Relaxed crystal structures

Ti3PbC2 (P63/mmc), relaxed in r2SCAN:
{"group": "P6_3/mmc", "cell": {"a": 3.172, "c": 18.854}, "sites": [["Ti", "2a", 0, 0, 0], ["Ti", "4f", "1/3", "2/3", 0.1216], ["Pb", "2b", 0, 0, 0.25], ["C", "4f", "1/3", "2/3", 0.5678]]}

Ti4C3Sb2 (P-3m1), relaxed in r2SCAN:
{"group": "P-3m1", "cell": {"a": 3.135, "c": 16}, "sites": [["C", "1a", 0, 0, 0], ["Ti", "2d", "1/3", "2/3", 0.0743], ["C", "2d", "2/3", "1/3", 0.1578], ["Ti", "2c", 0, 0, 0.2231], ["Sb", "2d", "1/3", "2/3", 0.3694]]}

Ti3C2Sb (P-3m1), relaxed in r2SCAN:
{"group": "P-3m1", "cell": {"a": 3.178, "c": 9.227}, "sites": [["Ti", "1a", 0, 0, 0], ["C", "2d", "1/3", "2/3", 0.1391], ["Ti", "2d", "2/3", "1/3", 0.2472], ["Sb", "1b", 0, 0, 0.5]]}

Ti6Sn3C4 (P-6m2), relaxed in r2SCAN:
{"group": "P-6m2", "cell": {"a": 3.145, "c": 21.578}, "sites": [["Sn", "1a", 0, 0, 0], ["Ti", "2h", "1/3", "2/3", 0.1082], ["C", "2i", "2/3", "1/3", 0.1568], ["Ti", "2g", 0, 0, 0.2161], ["C", "2h", "1/3", "2/3", 0.2753], ["Ti", "2i", "2/3", "1/3", 0.3241], ["Sn", "2g", 0, 0, 0.4314]]}

Ti6C4Sb3 (P-6m2), relaxed in r2SCAN:
{"group": "P-6m2", "cell": {"a": 3.162, "c": 22.895}, "sites": [["Sb", "1a", 0, 0, 0], ["Ti", "2h", "1/3", "2/3", 0.0982], ["C", "2i", "2/3", "1/3", 0.144], ["Ti", "2g", 0, 0, 0.1993], ["C", "2h", "1/3", "2/3", 0.2554], ["Ti", "2i", "2/3", "1/3", 0.3009], ["Sb", "2g", 0, 0, 0.4035]]}

Ti9Sn4C6 (P-3m1), relaxed in r2SCAN:
{"group": "P-3m1", "cell": {"a": 3.143, "c": 30.934}, "sites": [["Ti", "1a", 0, 0, 0], ["C", "2d", "1/3", "2/3", 0.0413], ["Ti", "2d", "2/3", "1/3", 0.0751], ["Sn", "2c", 0, 0, 0.1508], ["Ti", "2d", "2/3", "1/3", 0.2265], ["C", "2d", "1/3", "2/3", 0.2604], ["Ti", "2c", 0, 0, 0.3017], ["C", "2d", "2/3", "1/3", 0.343], ["Ti", "2d", "1/3", "2/3", 0.377], ["Sn", "2c", 0, 0, 0.452]]}

Ti9In4C6 (P-3m1), relaxed in r2SCAN:
{"group": "P-3m1", "cell": {"a": 3.127, "c": 31.357}, "sites": [["Ti", "1a", 0, 0, 0], ["C", "2d", "1/3", "2/3", 0.0412], ["Ti", "2d", "2/3", "1/3", 0.0741], ["In", "2c", 0, 0, 0.1519], ["Ti", "2d", "2/3", "1/3", 0.2297], ["C", "2d", "1/3", "2/3", 0.2626], ["Ti", "2c", 0, 0, 0.3038], ["C", "2d", "2/3", "1/3", 0.3451], ["Ti", "2d", "1/3", "2/3", 0.3778], ["In", "2c", 0, 0, 0.4547]]}

Ti3In2C2 (P-3m1), relaxed in r2SCAN:
{"group": "P-3m1", "cell": {"a": 3.145, "c": 12.271}, "sites": [["Ti", "1a", 0, 0, 0], ["C", "2d", "1/3", "2/3", 0.1052], ["Ti", "2d", "2/3", "1/3", 0.1884], ["In", "2c", 0, 0, 0.3844]]}

Ti9In4C6 (R-3m), relaxed in r2SCAN:
{"group": "R-3m", "cell": {"a": 3.129, "c": 93.579}, "sites": [["Ti", "3a", 0, 0, 0], ["C", "6c", 0, 0, 0.3471], ["Ti", "6c", 0, 0, 0.6915], ["In", "6c", 0, 0, 0.0509], ["Ti", "6c", 0, 0, 0.7436], ["C", "6c", 0, 0, 0.4213], ["Ti", "6c", 0, 0, 0.1017], ["C", "6c", 0, 0, 0.7823], ["Ti", "6c", 0, 0, 0.4598], ["In", "6c", 0, 0, 0.1524]]}

Ti9In4C6 (P3m1), relaxed in r2SCAN:
{"group": "P3m1", "cell": {"a": 3.127, "c": 31.346}, "sites": [["In", "1a", 0, 0, 0.0453], ["Ti", "1b", "1/3", "2/3", 0.1217], ["C", "1c", "2/3", "1/3", 0.1569], ["Ti", "1a", 0, 0, 0.1925], ["In", "1b", "1/3", "2/3", 0.2698], ["Ti", "1a", 0, 0, 0.3477], ["C", "1c", "2/3", "1/3", 0.3805], ["Ti", "1b", "1/3", "2/3", 0.4217], ["C", "1a", 0, 0, 0.463], ["Ti", "1c", "2/3", "1/3", 0.4959], ["In", "1b", "1/3", "2/3", 0.5736], ["Ti", "1c", "2/3", "1/3", 0.6514], ["C", "1a", 0, 0, 0.6838], ["Ti", "1b", "1/3", "2/3", 0.727], ["C", "1c", "2/3", "1/3", 0.7648], ["Ti", "1a", 0, 0, 0.8025], ["C", "1b", "1/3", "2/3", 0.8458], ["Ti", "1c", "2/3", "1/3", 0.8781], ["In", "1a", 0, 0, 0.9549]]}

Ti9In4C6 (P63/mmc), relaxed in r2SCAN:
{"group": "P6_3/mmc", "cell": {"a": 3.128, "c": 62.709}, "sites": [["Ti", "2a", 0, 0, 0], ["C", "4f", "1/3", "2/3", 0.0206], ["Ti", "4f", "2/3", "1/3", 0.0371], ["In", "4e", 0, 0, 0.076], ["Ti", "4f", "2/3", "1/3", 0.1148], ["C", "4f", "1/3", "2/3", 0.1313], ["Ti", "4e", 0, 0, 0.1519], ["C", "4f", "2/3", "1/3", 0.1725], ["Ti", "4f", "1/3", "2/3", 0.1889], ["In", "4e", 0, 0, 0.2274]]}
